Relaxed structures: P-4m2 Si3Ge(112) [diamond structure (110)] on I-42d ZnSiAs2(110)

2 cells of Si3Ge(112) on 2 of ZnSiAs2(110), with [11-1] along [1-10]; the film is strained by +2.0% and −0.4% in the plane and −0.2% along its normal. The learned potential PET-MAD placed the film on the substrate, for up to three pairs of terminations. DFT then relaxed up to 6 Å on each side of the interface, with the rest of the substrate held and the rest of the film rigid, and the same atoms of each slab alone.

The interface (As48Ge24H8Si96Zn24), relaxed in r2SCAN+rVV10:
200
Lattice="4.6433 6.4012 0 -8.8246 6.4012 0 0 0 60.48" pbc="T T F"
As -5.364 3.942 6.968
As 1.37 3.942 6.968
As -3.099 6.998 7.272
As 3.635 6.998 7.272
Zn -0.705 3.013 7.767
Si -5.171 6.024 7.789
Si 1.563 6.024 7.789
Zn -2.796 9.414 7.767
Zn -4.47 3.272 9.211
Zn 2.264 3.272 9.211
Si -8.789 6.389 9.299
Si -2.055 6.389 9.299
As -6.554 7.196 9.263
As 0.18 7.195 9.263
As -2.142 4.024 9.405
As -4.233 10.425 9.405
As -1.049 0.818 11.257
Si -1.048 3.183 11.318
As 1.19 3.961 11.334
Zn -5.44 6.41 11.321
Zn 1.294 6.41 11.321
As -3.14 7.219 11.257
Si -3.139 9.584 11.318
As -0.901 10.363 11.334
As -2.178 3.96 13.231
As -4.268 10.362 13.231
Zn 0 0 13.281
Si -4.412 3.201 13.281
Si 2.322 3.201 13.281
Zn -2.091 6.401 13.281
As -6.531 7.242 13.331
As 0.202 7.242 13.331
As -5.486 4.041 15.208
As 1.248 4.041 15.208
Zn -1.045 3.201 15.258
Si -5.458 6.401 15.258
Si 1.276 6.401 15.258
As -3.223 7.161 15.308
As 3.511 7.161 15.308
Zn -3.136 9.602 15.258
Si 0 0 17.235
Zn -4.412 3.201 17.235
Zn 2.322 3.201 17.235
Si -2.091 6.401 17.235
As -6.59 7.161 17.185
As 0.144 7.161 17.185
As -2.119 4.041 17.285
As -4.21 10.442 17.285
As -1.074 0.841 19.162
Si -1.045 3.201 19.212
Zn -5.458 6.401 19.212
Zn 1.276 6.401 19.212
As -3.164 7.242 19.162
Si -3.136 9.602 19.212
As 1.189 3.96 19.262
As -0.901 10.362 19.262
As -2.178 3.96 21.139
As -4.268 10.362 21.139
Zn 0 0 21.189
Si -4.412 3.201 21.189
Si 2.322 3.201 21.189
Zn -2.091 6.401 21.189
As -6.531 7.242 21.239
As 0.202 7.242 21.239
As -5.486 4.041 23.116
As 1.248 4.041 23.116
Zn -1.045 3.201 23.166
Si -5.458 6.401 23.166
Si 1.276 6.401 23.166
As -3.223 7.161 23.216
As 3.511 7.161 23.216
Zn -3.136 9.602 23.166
Si 0.006 0.006 25.131
Zn -4.41 3.2 25.138
Si -2.082 6.406 25.131
As -6.588 7.164 25.087
As 0.146 7.166 25.084
Zn -6.497 9.598 25.137
As -2.116 4.043 25.212
As -4.206 10.446 25.211
As -1.079 0.833 27.044
As -3.164 7.234 27.044
Si -1.016 3.191 27.128
Zn -5.45 6.411 27.103
Zn 1.273 6.412 27.103
Si -3.112 9.588 27.127
As 1.21 3.975 27.165
As -0.883 10.373 27.169
As -2.203 4.034 29.041
As -4.297 10.417 29.049
Zn -0.009 0.087 29.09
Si 2.252 3.188 29.142
Zn -2.151 6.511 29.13
As -6.543 7.25 29.093
As 0.167 7.227 29.093
Si 0.186 9.57 29.126
Ge -1.17 0.848 31.015
Ge -5.607 4.108 31.019
Si 1.116 4.094 31.021
Si -3.29 7.239 31.042
Si -3.218 9.591 31.042
Si -1.128 3.239 31.052
Si -5.521 6.529 31.094
Si 1.225 6.48 31.07
Ge -4.353 10.52 32.949
Si -0.112 0.124 33.008
Si -4.499 3.295 32.988
Si 2.21 3.261 32.951
Si -2.26 4.11 32.952
Si -2.225 6.48 32.977
Si -6.697 7.285 32.986
Ge 0.038 7.284 32.976
Si -1.223 0.894 34.923
Si -1.165 3.27 34.882
Si -5.629 4.096 34.905
Ge 1.103 4.096 34.91
Si -5.575 6.474 34.898
Si 1.182 6.506 34.928
Ge -3.313 7.295 34.929
Si -3.231 9.703 34.914
Si 4.517 6.473 36.832
Si 0.059 7.296 36.844
Si 0.104 9.674 36.832
Si -4.354 10.497 36.844
Si 2.236 3.295 36.867
Ge -2.272 4.089 36.855
Si -2.177 6.496 36.867
Ge -6.684 7.29 36.855
Ge -1.222 0.896 38.79
Si -1.126 3.303 38.801
Ge -5.634 4.096 38.79
Si 1.109 4.103 38.779
Si -5.538 6.503 38.801
Si 1.155 6.481 38.767
Si -3.303 7.304 38.779
Si -3.257 9.681 38.767
Si -0.075 0.11 40.736
Si -4.487 3.31 40.736
Si 2.206 3.288 40.702
Si -2.252 4.111 40.714
Si -2.206 6.488 40.702
Si -6.664 7.311 40.714
Ge 0.06 7.305 40.725
Ge -4.352 10.505 40.725
Si -1.201 0.918 42.649
Si -1.156 3.295 42.636
Si -5.614 4.118 42.649
Si -5.568 6.496 42.636
Ge 1.111 4.111 42.66
Si 1.207 6.518 42.671
Ge -3.301 7.312 42.66
Si -3.206 9.719 42.671
Si -0.105 0.102 44.571
Si -4.517 3.303 44.571
Si 2.257 3.325 44.606
Ge -2.251 4.119 44.595
Si -2.155 6.526 44.606
Ge -6.663 7.32 44.595
Si 0.08 7.326 44.584
Si -4.332 10.527 44.584
Ge -1.2 0.926 46.529
Si -1.104 3.333 46.541
Ge -5.612 4.127 46.529
Si 1.131 4.133 46.519
Si -5.517 6.533 46.541
Si 1.177 6.511 46.506
Si -3.281 7.334 46.519
Si -3.235 9.711 46.506
Si 2.22 3.299 48.431
Si -2.236 4.126 48.447
Si -2.192 6.499 48.431
Si -6.648 7.327 48.447
Si -0.059 0.133 48.476
Si -4.471 3.334 48.476
Ge 0.072 7.327 48.461
Ge -4.341 10.527 48.461
Si -1.198 0.931 50.373
Si -1.143 3.3 50.365
Si -5.61 4.132 50.373
Ge 1.123 4.119 50.393
Si -5.556 6.501 50.365
Si 1.22 6.526 50.401
Ge -3.289 7.32 50.393
Si -3.192 9.726 50.401
Si -0.103 0.103 52.277
Si -4.516 3.303 52.277
Si 2.288 3.307 52.309
Ge -2.268 4.123 52.295
Si -2.124 6.508 52.309
Ge -6.681 7.324 52.295
Si 0.079 7.344 52.281
Si -4.333 10.545 52.281
H -0.804 0.603 53.497
H -1.549 3.573 53.54
H -5.216 3.804 53.497
H 1.581 3.82 53.521
H -5.962 6.774 53.54
H 0.784 6.866 53.508
H -2.831 7.021 53.521
H -3.629 10.066 53.508

The strained slab of P-4m2 Si3Ge(112) [diamond structure (110)] alone (Ge24H8Si72), relaxed in r2SCAN+rVV10:
104
Lattice="4.6433 6.4012 0 -8.8246 6.4012 0 0 0 36" pbc="T T F"
Ge -0.99 0.759 6.616
Ge -5.402 3.96 6.616
Si 1.16 4.029 6.876
Si -3.253 7.23 6.876
Si 1.553 6.274 7.442
Si -2.859 9.475 7.442
Si -0.878 3.024 7.468
Si -5.29 6.225 7.469
Si 2.222 3.252 8.828
Si -2.19 6.453 8.828
Si -0.155 0.152 8.867
Si -4.567 3.353 8.867
Si -2.32 4.094 8.921
Si -6.732 7.295 8.921
Ge 0.045 7.343 8.89
Ge -4.367 10.544 8.89
Si -1.223 0.892 10.828
Si -1.154 3.265 10.825
Si -5.635 4.093 10.828
Ge 1.126 4.079 10.813
Si -5.566 6.466 10.825
Ge -3.286 7.279 10.813
Si 1.186 6.496 10.856
Si -3.226 9.696 10.857
Si 2.234 3.295 12.792
Ge -2.273 4.089 12.781
Si -2.178 6.496 12.792
Si 4.516 6.473 12.757
Ge -6.686 7.29 12.781
Si 0.057 7.296 12.77
Si 0.103 9.674 12.757
Si -4.355 10.497 12.77
Ge -1.223 0.896 14.715
Si -1.127 3.303 14.727
Ge -5.635 4.096 14.715
Si 1.108 4.103 14.705
Si -5.54 6.503 14.727
Si 1.154 6.481 14.692
Si -3.304 7.304 14.705
Si -3.258 9.681 14.692
Si 2.205 3.288 16.627
Si -2.253 4.111 16.639
Si -2.208 6.488 16.627
Si -6.666 7.311 16.639
Si -0.076 0.11 16.662
Si -4.489 3.31 16.662
Ge 0.059 7.305 16.65
Ge -4.353 10.505 16.65
Si -1.202 0.918 18.574
Si -1.157 3.295 18.562
Si -5.615 4.118 18.574
Ge 1.11 4.111 18.585
Si -5.569 6.496 18.562
Si 1.205 6.518 18.597
Ge -3.302 7.312 18.585
Si -3.207 9.719 18.597
Si -0.106 0.102 20.497
Si -4.518 3.303 20.497
Si 2.256 3.325 20.532
Ge -2.252 4.119 20.52
Si -2.156 6.526 20.532
Ge -6.664 7.32 20.52
Si 0.079 7.326 20.509
Si -4.333 10.527 20.509
Si 1.13 4.133 22.444
Si 1.176 6.511 22.432
Si -3.282 7.334 22.444
Si -3.237 9.711 22.432
Ge -1.201 0.926 22.455
Si -1.105 3.333 22.467
Ge -5.613 4.127 22.455
Si -5.518 6.533 22.467
Si -0.06 0.133 24.401
Si -4.472 3.334 24.401
Si 2.219 3.299 24.356
Si -2.237 4.126 24.373
Si -2.193 6.5 24.356
Si -6.65 7.327 24.373
Ge 0.071 7.327 24.386
Ge -4.342 10.527 24.386
Si -1.199 0.931 26.298
Si -1.145 3.3 26.291
Si -5.611 4.132 26.298
Ge 1.122 4.119 26.319
Si -5.557 6.501 26.291
Si 1.219 6.526 26.326
Ge -3.291 7.32 26.319
Si -3.193 9.726 26.326
Si -0.104 0.103 28.203
Si -4.517 3.303 28.203
Si 2.287 3.307 28.235
Ge -2.269 4.123 28.221
Si -2.126 6.508 28.235
Ge -6.682 7.324 28.221
Si 0.078 7.344 28.206
Si -4.334 10.545 28.206
H -0.805 0.603 29.423
H -5.217 3.804 29.423
H 1.58 3.82 29.447
H 0.783 6.866 29.434
H -2.833 7.021 29.447
H -3.63 10.066 29.434
H -1.551 3.573 29.465
H -5.963 6.774 29.465
